Relaxed structures from a DFT study of amorphous Ru20Si80; melt-quenched

They can include metastable forms, forms that only their symmetry keeps from distorting, and reference structures, such as a clean host or a free molecule. Many lattices were held, and may come from another functional. Learned potentials proposed many of the starting structures, and made any amorphous part.

A cell of the glass (28 Ru and 112 Si atoms), relaxed in PBEsol with its volume free:
140
Lattice="12.8972 0 0 0 12.8972 0 0 0 12.8972" pbc="T T T"
Ru 7.939 2.944 0.128
Si 9.309 9.694 0.165
Si 3.615 2.644 0.291
Si 7.173 5.483 0.3
Si 11.79 2.024 0.411
Si 7.899 11.59 0.448
Si 0.359 10.118 0.488
Si 12.514 12.406 0.947
Si 0.992 5.382 1.058
Si 12.254 8.083 1.16
Si 4.603 4.571 1.271
Ru 4.202 0.609 1.419
Ru 9.885 7.784 1.433
Si 6.444 1.337 1.462
Si 3.03 6.632 1.474
Si 5.931 7.886 1.518
Si 11.014 5.542 1.567
Si 10.348 11.853 1.559
Si 6.257 10.354 1.714
Si 3.816 11.182 1.657
Ru 8.659 0.562 1.756
Si 9.658 2.793 1.86
Si 0.377 2.835 2.196
Si 6.65 3.668 2.186
Ru 8.696 4.978 2.291
Si 8.018 8.905 2.535
Ru 11.337 1.272 2.613
Si 1.612 10.321 2.565
Si 10.559 9.759 2.713
Si 2.456 1.757 2.762
Ru 12.772 4.953 3.2
Si 6.969 6.364 3.162
Si 0.241 7.349 3.179
Si 2.502 8.086 3.276
Si 0.202 12.581 3.269
Ru 5.313 11.662 3.508
Si 7.665 12.188 3.487
Ru 2.554 12.364 3.53
Si 4.281 4.716 3.63
Si 9.371 7.056 3.583
Si 4.739 0.965 3.768
Si 5.302 8.155 3.849
Si 12.584 10.325 3.928
Si 9.177 1.272 4.055
Si 10.561 4.954 4.185
Si 12.044 2.882 4.349
Si 8.607 3.571 4.323
Si 1.932 4.639 4.299
Si 3.777 10.002 4.257
Si 5.899 2.952 4.391
Si 9.008 10.357 4.455
Ru 3.475 2.732 4.737
Ru 7.659 8.337 4.942
Si 11.326 0.46 4.956
Ru 5.604 6.187 5.047
Si 3.153 6.569 4.968
Si 6.359 10.284 5.01
Si 11.956 8.179 5.081
Si 1.881 11.144 5.412
Si 2.048 0.851 5.589
Si 12.7 5.851 5.56
Si 7.187 1.225 5.687
Ru 10.1 6.842 5.79
Si 10.791 11.203 5.853
Si 5.539 12.366 6.111
Ru 7.116 3.788 6.228
Si 7.813 6.105 6.16
Si 1.781 3.371 6.342
Ru 0.048 9.989 6.313
Ru 12.733 1.861 6.45
Si 1.252 7.738 6.598
Si 3.952 9.486 6.615
Si 4.718 2.909 6.822
Si 9.721 4.578 6.753
Si 6.015 7.806 6.819
Si 9.2 8.742 7.009
Si 0.178 12.483 7.091
Si 12.223 4.152 7.245
Ru 3.708 7.093 7.214
Si 3.504 0.043 7.312
Si 5.258 5.149 7.283
Ru 6.252 10.162 7.378
Si 10.63 1.614 7.613
Si 8.354 2.21 7.567
Si 9.709 12.314 7.625
Si 2.447 10.885 7.797
Si 2.841 4.805 7.87
Si 11.115 7.053 7.987
Si 11.237 9.736 8.04
Ru 8.853 6.519 8.333
Si 1.325 1.956 8.478
Si 7.481 4.532 8.592
Si 7.694 11.704 8.591
Si 4.704 1.519 8.747
Ru 0.124 8.143 8.698
Si 7.571 8.621 8.83
Si 4.694 8.65 8.862
Ru 0.313 10.987 8.908
Ru 6.102 6.626 8.966
Si 6.99 1.022 9.116
Si 2.272 7.092 9.094
Si 12.81 5.607 9.282
Si 5.474 11.056 9.526
Si 10.958 11.756 9.502
Si 10.752 2.803 9.677
Si 10.338 5.225 9.673
Si 1.455 0.018 9.835
Si 2.366 3.793 9.946
Si 1.801 9.501 9.914
Si 0.088 2.714 10.456
Si 3.602 12.152 10.499
Si 7.974 6.419 10.599
Si 5.158 5.124 10.709
Si 4.337 2.77 10.819
Si 11.802 8.134 10.779
Si 8.144 9.78 10.817
Ru 3.938 9.687 10.861
Si 7.403 4.128 10.995
Si 5.647 7.862 11.01
Ru 7.213 12.028 11.035
Si 10.971 0.694 11.057
Si 2.896 5.95 11.15
Si 10.651 10.137 11.184
Si 12.841 11.322 11.278
Si 6.682 1.688 11.366
Ru 0.784 4.852 11.516
Ru 0.352 0.727 11.937
Si 10.07 3.136 12.009
Si 10.021 7.09 11.985
Si 11.365 5.053 12.106
Si 5.96 10.201 12.144
Si 5.133 0.066 12.159
Si 8.868 0.686 12.226
Si 0.636 7.209 12.188
Ru 7.593 7.89 12.447
Si 2.911 8.079 12.367
Si 2.616 10.448 12.692
Si 1.283 2.878 12.784
Ru 4.857 6.5 12.824
Si 2.386 12.873 12.868

A cell of the glass (28 Ru and 112 Si atoms), relaxed in PBEsol with its volume free:
140
Lattice="12.9537 0 0 0 12.9537 0 0 0 12.9537" pbc="T T T"
Si 8.945 4.075 0.315
Si 8.635 8.005 0.325
Si 3.209 11.414 0.327
Si 0.288 1.432 0.429
Si 12.317 8.806 0.488
Ru 2.469 2.659 0.633
Si 11.262 3.959 0.745
Si 0.819 4.46 0.828
Si 5.438 10.265 0.858
Si 6.919 5.259 0.959
Si 11.398 6.391 0.967
Ru 0.78 6.908 0.978
Si 12.837 12.127 1.25
Si 3.062 7.754 1.291
Si 6.121 7.877 1.477
Ru 4.978 3.936 1.569
Si 6.689 2.141 1.82
Si 6.176 12.716 1.888
Si 10.667 1.662 1.98
Ru 10.548 12.067 1.983
Si 11.081 9.739 2.289
Ru 12.714 2.865 2.371
Si 4.058 6.045 2.518
Si 9.55 7.983 2.542
Si 1.66 1.396 2.603
Si 0.847 8.555 2.628
Ru 4.264 11.327 2.609
Si 1.858 12.022 2.631
Si 8.188 11.776 2.84
Si 8.474 4.889 2.891
Si 8.69 2.541 3.039
Si 3.666 2.63 3.033
Si 0.789 5.602 2.994
Si 10.643 5.822 3.111
Ru 6.361 6.15 3.096
Si 3.165 9.288 3.076
Si 7.357 8.445 3.545
Si 4.583 0.553 3.702
Si 5.878 3.919 3.806
Si 11.913 11.724 3.908
Si 9.893 0.113 4.076
Si 11.436 2.593 4.38
Si 2.499 6.524 4.355
Si 6.376 10.534 4.399
Si 12.119 9.424 4.473
Ru 12.217 4.871 4.575
Ru 8.829 6.72 4.579
Si 3.184 11.883 4.747
Si 0.775 1.969 4.765
Si 5.386 7.665 4.835
Ru 1.5 8.751 4.851
Si 0.91 12.451 5.035
Si 3.72 3.594 5.188
Ru 9.324 2.077 5.323
Ru 4.18 9.693 5.262
Si 7.09 2.809 5.441
Si 9.985 4.461 5.411
Si 12.736 7.098 5.437
Ru 8.074 12.16 5.384
Si 6.017 0.528 5.547
Si 1.214 4.12 5.709
Si 5.387 5.42 5.694
Si 10.494 8.034 5.703
Ru 11.825 0.571 5.794
Si 10.493 11.317 5.938
Si 7.403 7.936 6.17
Ru 3.018 5.537 6.534
Si 3.015 7.975 6.632
Ru 1.914 11.023 6.606
Si 5.034 2.481 6.78
Si 8.427 5.723 6.758
Si 11.811 5.157 6.921
Si 7.723 10.243 6.866
Si 9.644 0.433 6.974
Si 4.408 11.25 7.024
Si 0.729 9.044 7.199
Si 5.355 8.99 7.344
Si 9.966 9.565 7.442
Si 8.931 3.179 7.467
Ru 6.669 4.215 7.471
Si 12.881 12.005 7.495
Si 7.265 12.689 7.605
Ru 11.995 7.393 7.751
Ru 4.919 0.396 7.887
Si 2.169 3.656 7.869
Si 12.14 1.418 7.959
Si 1.299 6.427 7.954
Si 6.516 6.624 8.166
Si 12.828 3.602 8.303
Si 2.66 12.423 8.356
Si 4.499 4.868 8.464
Si 9.979 6.287 8.485
Si 6.795 1.955 8.612
Ru 4.276 7.261 8.681
Si 3.2 1.785 8.836
Ru 6.229 10.874 8.753
Si 2.307 8.626 9.11
Si 9.923 0.255 9.271
Si 9.613 4.131 9.648
Ru 10.142 8.759 9.644
Si 12.561 9.002 9.602
Si 8.177 7.282 9.698
Ru 12.225 12.811 9.701
Si 7.138 4.185 9.917
Si 5.335 8.979 9.993
Si 2.805 10.778 10.079
Si 5.196 12.765 10.135
Ru 0.741 6.942 10.155
Si 7.85 9.621 10.163
Si 7.897 12.092 10.169
Si 1.419 0.732 10.298
Si 8.604 1.903 10.31
Si 10.576 11.074 10.336
Si 4.352 3.38 10.383
Si 0.314 4.558 10.41
Si 11.38 6.838 10.517
Si 0.468 10.993 10.535
Ru 6.264 1.879 11.016
Si 4.761 6.656 11.01
Si 2.016 3.022 11.207
Si 11.308 3.585 11.293
Si 11.768 1.304 11.525
Ru 4.73 10.793 11.457
Ru 5.899 4.692 11.845
Si 7.314 6.562 11.754
Si 1.743 5.848 11.995
Si 1.461 8.325 11.974
Si 10.43 8.933 12.014
Si 9.79 6.042 12.164
Si 3.924 8.569 12.22
Ru 6.55 8.812 12.276
Si 7.653 10.946 12.329
Si 6.029 12.785 12.424
Si 2.532 0.551 12.457
Si 3.642 4.652 12.605
Si 7.985 1.973 12.727
Si 0.978 10.571 12.782
Si 9.92 11.213 12.752
Si 9.951 0.648 12.913
Si 4.745 2.106 12.907

A cell of the glass (28 Ru and 112 Si atoms), relaxed in PBEsol with its volume free:
140
Lattice="12.8714 0 0 0 12.8714 0 0 0 12.8714" pbc="T T T"
Si 3.407 0.62 0.002
Si 7.475 5.711 0.027
Si 7.943 2.92 0.058
Si 5.806 10.166 0.276
Si 11.636 12.393 0.339
Ru 9.925 1.419 0.523
Si 11.452 8.171 0.499
Si 0.58 6.363 0.562
Si 7.924 9.149 0.726
Si 0.256 3.833 0.764
Si 3.397 6.319 0.772
Ru 2.186 2.373 0.913
Si 2.704 11.147 0.95
Ru 4.118 8.601 0.977
Si 10.009 10.189 1.315
Si 1.768 8.883 1.384
Si 5.466 0.349 1.563
Si 0.958 0.399 1.628
Ru 0.291 10.925 1.69
Si 9.601 5.362 1.831
Si 9.104 12.461 1.842
Ru 7.435 4.336 2.003
Si 6.981 11.381 2.038
Si 4.939 4.45 2.056
Si 11.719 1.642 2.261
Si 9.307 2.832 2.4
Si 6.11 2.387 2.608
Si 12.276 6.558 2.566
Si 11.625 4.186 2.671
Si 6.402 6.391 2.72
Si 3.593 1.886 2.824
Ru 11.361 8.767 2.831
Si 1.777 5.761 2.869
Si 7.389 8.503 2.923
Si 3.654 12.271 2.919
Si 1.515 3.432 2.972
Ru 4.013 6.518 3.122
Si 4.971 8.955 3.151
Si 11.132 11.337 3.205
Si 9.48 7.229 3.294
Si 0.643 9.197 3.516
Ru 12.756 0.112 3.807
Si 8.894 0.499 4.02
Si 1.531 11.301 4.037
Si 2.743 8.375 4.053
Si 5.863 11.64 4.118
Ru 7.812 2.612 4.313
Si 7.757 5.097 4.348
Ru 12.61 3.028 4.589
Si 0.183 5.438 4.721
Ru 3.797 10.548 4.75
Si 11.418 7.435 4.819
Si 10.144 3.745 4.902
Si 8.267 9.412 4.9
Si 6.306 0.893 4.984
Si 5.435 6.028 5.022
Si 10.548 9.798 5.022
Si 4.175 2.263 5.082
Si 3.025 5.471 5.074
Si 1.192 1.143 5.342
Ru 10.451 12.227 5.411
Ru 9.608 6.056 5.455
Si 5.934 3.758 5.6
Si 8.082 11.593 5.579
Si 11.107 1.598 5.828
Si 1.939 3.487 5.762
Si 7.992 7.611 6.301
Si 12.655 12.066 6.257
Si 8.745 2.475 6.496
Si 1.857 6.853 6.529
Si 2.504 9.169 6.46
Si 5.065 9.423 6.487
Si 3.402 12.118 6.568
Ru 5.873 11.637 6.75
Ru 12.313 6.421 6.785
Ru 2.812 1.579 6.871
Si 12.696 4.014 6.947
Si 11.715 8.825 6.914
Si 5.814 7.27 6.972
Si 5.183 1.007 7.09
Si 8.861 4.652 7.338
Si 0.637 10.258 7.528
Si 10.036 7.118 7.562
Si 7.74 10.375 7.682
Si 9.956 11.708 7.681
Si 5.267 4.359 7.822
Si 0.673 0.762 7.958
Si 11.65 2.154 8.23
Si 9.431 1.1 8.27
Si 3.029 5.466 8.278
Si 1.878 3.337 8.363
Si 10.894 5.039 8.499
Si 3.789 8.447 8.512
Si 9.997 9.406 8.547
Ru 7.888 8.167 8.745
Si 4.592 10.7 8.653
Si 0.801 6.702 8.77
Si 2.431 11.773 8.898
Si 4.613 2.278 8.957
Si 7.502 5.72 8.991
Si 6.643 12.24 9.022
Ru 5.125 6.485 9.139
Ru 2.464 1.24 9.586
Ru 6.56 3.58 9.728
Si 11.38 12.033 9.737
Si 7.695 1.427 9.824
Si 1.735 8.643 9.816
Ru 0.505 10.765 9.904
Si 9.644 7.038 10.018
Si 11.72 9.033 10.127
Si 7.653 10.169 10.158
Si 0.574 4.847 10.328
Si 11.869 3.029 10.426
Si 6.024 8.373 10.488
Si 4.52 0.342 10.563
Si 3.218 6.209 10.648
Ru 10.883 5.175 10.864
Ru 5.488 10.929 10.852
Si 8.526 4.427 11.008
Si 9.518 11.276 11.044
Si 0.757 0.121 11.075
Si 10.736 1.106 11.06
Si 12.534 7.024 11.083
Si 1.609 2.628 11.343
Si 5.6 5.143 11.284
Ru 2.739 11.773 11.403
Si 5.813 2.402 11.715
Si 3.62 9.56 11.731
Si 9.446 8.794 11.808
Si 8.443 0.356 11.863
Ru 1.945 7.751 12.082
Si 0.948 10.054 12.167
Ru 11.382 10.275 12.189
Ru 2.076 4.862 12.262
Si 6.244 12.652 12.287
Si 9.906 6.439 12.638
Ru 12.583 1.639 12.666
Si 10.859 3.629 12.712
Si 6.082 7.649 12.771
Si 4.094 3.703 12.862
